Relaxed structures from a DFT study of RuCp2 adsorbed on amorphous SiO2 with 4.1 OH per nm²

They can include metastable forms and reference structures, such as a clean host or a free molecule. Learned potentials proposed many of the starting structures, and made any amorphous part.

A slab (C10H22O60RuSi29), relaxed in r2SCAN+rVV10 with the first 34 atoms held:
122
Lattice="12.0481 0 0 -0.1842 12.0409 0 0 0 32" pbc="T T F"
H 6.495 8.504 5
H 1.397 2.37 5.221
H 5.891 4.253 5.189
H 11.44 11.547 5.236
O 0.269 11.591 5.618
O 0.771 2.226 5.933
O 8.161 3.645 6.092
H 10.633 4.226 6.212
Si 6.606 3.958 6.436
Si 6.571 8.685 6.449
Si 0.771 0.764 6.654
O 7.192 10.182 6.744
H 2.94 4.14 6.884
Si 9.444 3.98 7.027
O 5.941 2.668 7.147
O 7.549 7.546 7.092
O 5.076 8.57 7.086
O 2.237 0.405 7.21
O 6.488 5.182 7.481
O 9.145 0.083 7.704
O 11.695 0.874 7.784
O 9.067 5.368 7.81
O 3.884 10.753 7.875
O 9.703 2.679 7.951
Si 7.654 6.183 7.968
Si 7.948 10.878 8
Si 3.326 0.06 8.346
Si 10.2 1.178 8.301
Si 4.285 9.267 8.312
O 8.806 9.659 8.647
O 2.967 8.441 8.835
O 6.863 11.426 9.101
O 5.329 9.28 9.562
O 2.308 11.819 9.685
Si 3.009 4.285 8.328
O 2.979 5.88 8.476
O 4.471 1.165 8.661
Si 5.366 2.516 8.67
O 4.382 3.748 8.988
O 1.799 3.55 9.123
O 7.319 6.415 9.536
Si 2.837 7.024 9.575
O 6.53 2.623 9.809
O 10.357 1.098 9.903
Si 9.196 9.469 10.215
O 1.388 6.821 10.282
O 10.685 9.984 10.502
Si 1.303 3.302 10.647
O 11.732 3.281 10.565
O 4.126 7.027 10.575
O 8.999 7.955 10.711
Si 7.108 11.49 10.706
O 9.044 3.178 10.784
Si 10.454 2.361 10.923
Si 4.96 8.396 10.908
O 7.967 0.861 11.037
Si 7.609 2.433 11.011
Si 7.655 7.078 10.965
Si 2.008 0.273 11.143
O 8.175 10.355 11.1
O 1.94 1.907 11.211
O 0.34 11.761 11.396
O 6.404 7.989 11.49
O 1.727 4.585 11.579
Si 1.187 6.119 11.737
O 5.866 11.328 11.731
Si 11.412 10.561 11.824
O 3.972 9.253 11.851
O 7.942 6.047 12.169
O 2.772 11.62 12.267
O 10.731 1.827 12.416
O 11.743 6.088 12.385
O 0.196 9.296 12.398
O 7.123 2.759 12.52
O 1.973 7.175 12.71
O 10.33 11.215 12.861
Si 3.374 10.273 12.955
Si 1.172 8.443 13.378
Si 5.955 11.282 13.382
Si 10.308 0.683 13.484
H 8.025 10.432 13.525
H 0.625 3.088 13.587
Si 8.26 6.458 13.724
O 9.733 7.167 13.737
O 8.758 0.974 13.827
Si 7.382 1.864 13.878
Si 11.216 6.568 13.87
O 2.282 9.498 13.88
O 7.136 10.267 13.863
O 4.573 10.68 13.941
O 6.233 0.731 13.963
H 7.054 8.341 14.13
C 1.463 3.081 14.268
O 7.143 7.406 14.371
O 0.186 7.714 14.449
H 1.839 0.894 14.576
O 8.368 5.106 14.627
H 1.948 5.266 14.555
O 11.252 0.715 14.785
C 2.116 1.917 14.78
C 2.148 4.229 14.783
H 9.282 4.94 14.924
O 11.085 5.307 14.883
H 7.544 3.717 15.056
H 11.609 1.531 15.17
O 7.288 2.78 15.182
H 11.834 4.796 15.251
C 3.192 2.345 15.61
C 3.211 3.771 15.614
H 3.879 1.702 16.137
H 3.915 4.394 16.143
Ru 1.305 3.083 16.441
H 10.398 2.952 16.733
C 11.327 2.999 17.284
H 11.843 0.84 17.572
H 11.638 5.2 17.58
C 0.032 1.878 17.75
C 11.978 4.189 17.741
C 1.145 2.374 18.493
C 1.081 3.801 18.488
H 1.905 1.776 18.97
H 1.781 4.469 18.965

A slab (C10H22O60RuSi29), relaxed in r2SCAN+rVV10 with the first 34 atoms held:
122
Lattice="12.0481 0 0 -0.1842 12.0409 0 0 0 32" pbc="T T F"
H 6.495 8.504 5
H 1.397 2.37 5.221
H 5.891 4.253 5.189
H 11.44 11.547 5.236
O 0.269 11.591 5.618
O 0.771 2.226 5.933
O 8.161 3.645 6.092
H 10.633 4.226 6.212
Si 6.606 3.958 6.436
Si 6.571 8.685 6.449
Si 0.771 0.764 6.654
O 7.192 10.182 6.744
H 2.94 4.14 6.884
Si 9.444 3.98 7.027
O 5.941 2.668 7.147
O 7.549 7.546 7.092
O 5.076 8.57 7.086
O 2.237 0.405 7.21
O 6.488 5.182 7.481
O 9.145 0.083 7.704
O 11.695 0.874 7.784
O 9.067 5.368 7.81
O 3.884 10.753 7.875
O 9.703 2.679 7.951
Si 7.654 6.183 7.968
Si 7.948 10.878 8
Si 3.326 0.06 8.346
Si 10.2 1.178 8.301
Si 4.285 9.267 8.312
O 8.806 9.659 8.647
O 2.967 8.441 8.835
O 6.863 11.426 9.101
O 5.329 9.28 9.562
O 2.308 11.819 9.685
Si 3.013 4.3 8.33
O 3.01 5.895 8.473
O 4.472 1.164 8.661
Si 5.367 2.515 8.67
O 4.379 3.744 8.989
O 1.794 3.605 9.146
O 7.324 6.42 9.537
Si 2.847 7.026 9.584
O 6.531 2.627 9.811
O 10.364 1.103 9.902
Si 9.205 9.47 10.209
O 1.41 6.793 10.305
O 10.697 9.993 10.454
O 11.732 3.289 10.575
O 4.131 7.038 10.59
Si 1.3 3.324 10.664
O 9.009 7.958 10.715
Si 7.118 11.489 10.705
O 9.05 3.179 10.788
Si 10.46 2.36 10.929
Si 4.967 8.407 10.915
O 7.981 0.861 11.018
Si 7.616 2.431 11.008
Si 7.664 7.081 10.966
Si 2.015 0.294 11.137
O 8.185 10.354 11.097
O 1.96 1.928 11.198
O 0.338 11.803 11.371
O 6.411 7.991 11.495
O 1.715 4.578 11.644
O 5.885 11.333 11.741
Si 1.199 6.126 11.777
Si 11.433 10.575 11.769
O 3.982 9.275 11.852
O 7.957 6.042 12.165
O 0.268 9.323 12.29
O 2.787 11.655 12.259
O 10.738 1.814 12.417
O 11.749 6.126 12.418
O 7.133 2.74 12.521
O 1.982 7.196 12.734
O 10.335 11.187 12.811
Si 3.387 10.308 12.95
Si 1.189 8.501 13.339
H 3.105 2.641 13.411
Si 5.974 11.277 13.393
Si 10.32 0.646 13.462
H 8.032 10.402 13.547
Si 8.281 6.431 13.721
O 8.762 0.916 13.792
O 9.727 7.185 13.751
Si 7.412 1.837 13.874
H 0.61 3.564 13.85
Si 11.234 6.654 13.89
O 2.289 9.543 13.87
O 7.138 10.245 13.872
O 4.584 10.692 13.944
O 6.244 0.726 13.979
H 7.029 8.265 14.173
C 2.564 2.585 14.342
H 3.905 6.229 14.281
O 7.134 7.327 14.392
O 0.151 7.864 14.411
C 1.254 3.102 14.583
O 8.454 5.063 14.593
O 11.231 0.663 14.782
H 11.851 1.381 14.963
H 7.656 3.68 15.041
H 9.334 4.968 14.992
O 11.222 5.451 14.986
O 7.342 2.762 15.174
H 0.032 5.15 15.336
C 3.727 5.935 15.303
C 3.035 1.988 15.549
H 3.999 1.52 15.681
H 5.517 4.683 15.792
H 1.779 6.933 15.801
Ru 2.674 4.11 15.903
C 0.919 2.83 15.96
C 4.587 5.13 16.107
C 2.594 6.293 16.098
C 2.025 2.136 16.546
H -0.011 3.068 16.456
C 3.989 4.99 17.395
C 2.757 5.708 17.391
H 2.08 1.785 17.564
H 4.394 4.428 18.222
H 2.072 5.803 18.22

A slab (C10H22O60RuSi29), relaxed in r2SCAN+rVV10 with the first 34 atoms held:
122
Lattice="12.0481 0 0 -0.1842 12.0409 0 0 0 32" pbc="T T F"
H 6.495 8.504 5
H 1.397 2.37 5.221
H 5.891 4.253 5.189
H 11.44 11.547 5.236
O 0.269 11.591 5.618
O 0.771 2.226 5.933
O 8.161 3.645 6.092
H 10.633 4.226 6.212
Si 6.606 3.958 6.436
Si 6.571 8.685 6.449
Si 0.771 0.764 6.654
O 7.192 10.182 6.744
H 2.94 4.14 6.884
Si 9.444 3.98 7.027
O 5.941 2.668 7.147
O 7.549 7.546 7.092
O 5.076 8.57 7.086
O 2.237 0.405 7.21
O 6.488 5.182 7.481
O 9.145 0.083 7.704
O 11.695 0.874 7.784
O 9.067 5.368 7.81
O 3.884 10.753 7.875
O 9.703 2.679 7.951
Si 7.654 6.183 7.968
Si 7.948 10.878 8
Si 3.326 0.06 8.346
Si 10.2 1.178 8.301
Si 4.285 9.267 8.312
O 8.806 9.659 8.647
O 2.967 8.441 8.835
O 6.863 11.426 9.101
O 5.329 9.28 9.562
O 2.308 11.819 9.685
Si 3.013 4.3 8.331
O 3.007 5.895 8.477
O 4.472 1.164 8.661
Si 5.367 2.515 8.671
O 4.38 3.744 8.989
O 1.796 3.605 9.151
O 7.322 6.42 9.537
Si 2.846 7.027 9.587
O 6.532 2.626 9.811
O 10.365 1.101 9.902
Si 9.205 9.468 10.207
O 1.409 6.794 10.311
O 10.701 9.987 10.448
O 11.733 3.287 10.579
O 4.13 7.039 10.592
Si 1.301 3.324 10.669
O 9.009 7.956 10.714
Si 7.119 11.489 10.704
O 9.053 3.178 10.788
Si 10.461 2.356 10.931
Si 4.967 8.409 10.916
O 7.983 0.86 11.019
Si 7.618 2.43 11.008
Si 7.662 7.081 10.966
Si 2.014 0.295 11.137
O 8.186 10.353 11.096
O 1.962 1.929 11.204
O 0.335 11.804 11.366
O 6.412 7.993 11.494
O 1.711 4.579 11.65
O 5.886 11.335 11.741
Si 1.196 6.127 11.783
Si 11.435 10.572 11.762
O 3.983 9.278 11.853
O 7.952 6.042 12.166
O 0.278 9.325 12.282
O 2.785 11.655 12.26
O 10.738 1.808 12.418
O 11.747 6.131 12.425
O 7.137 2.741 12.521
O 1.982 7.195 12.742
O 10.329 11.178 12.798
Si 3.388 10.31 12.952
Si 1.191 8.505 13.34
Si 5.976 11.28 13.393
Si 10.323 0.633 13.457
H 3.016 2.561 13.507
H 8.031 10.394 13.535
Si 8.274 6.441 13.72
O 9.717 7.202 13.742
O 8.77 0.921 13.8
H 0.549 3.591 13.845
Si 7.417 1.84 13.875
Si 11.224 6.671 13.891
O 2.292 9.544 13.873
O 7.139 10.245 13.87
O 4.585 10.698 13.944
O 6.25 0.728 13.98
H 7.025 8.276 14.171
H 3.837 6.187 14.326
C 2.444 2.546 14.42
O 7.125 7.337 14.388
O 0.145 7.878 14.409
C 1.151 3.121 14.607
O 8.452 5.077 14.597
O 11.259 0.612 14.759
H 11.777 1.381 15.027
H 7.658 3.688 15.036
H 9.332 4.99 14.998
O 11.201 5.48 14.999
O 7.348 2.77 15.172
C 3.659 5.896 15.349
H 0.009 5.179 15.357
C 2.851 1.955 15.653
H 3.791 1.453 15.826
H 5.422 4.599 15.823
H 1.741 6.943 15.862
C 0.759 2.889 15.977
Ru 2.564 4.097 15.955
C 4.505 5.069 16.145
C 2.542 6.282 16.152
H 11.871 3.172 16.437
C 1.816 2.163 16.613
C 3.914 4.943 17.438
C 2.7 5.691 17.444
H 1.824 1.83 17.639
H 4.311 4.37 18.261
H 2.025 5.802 18.278
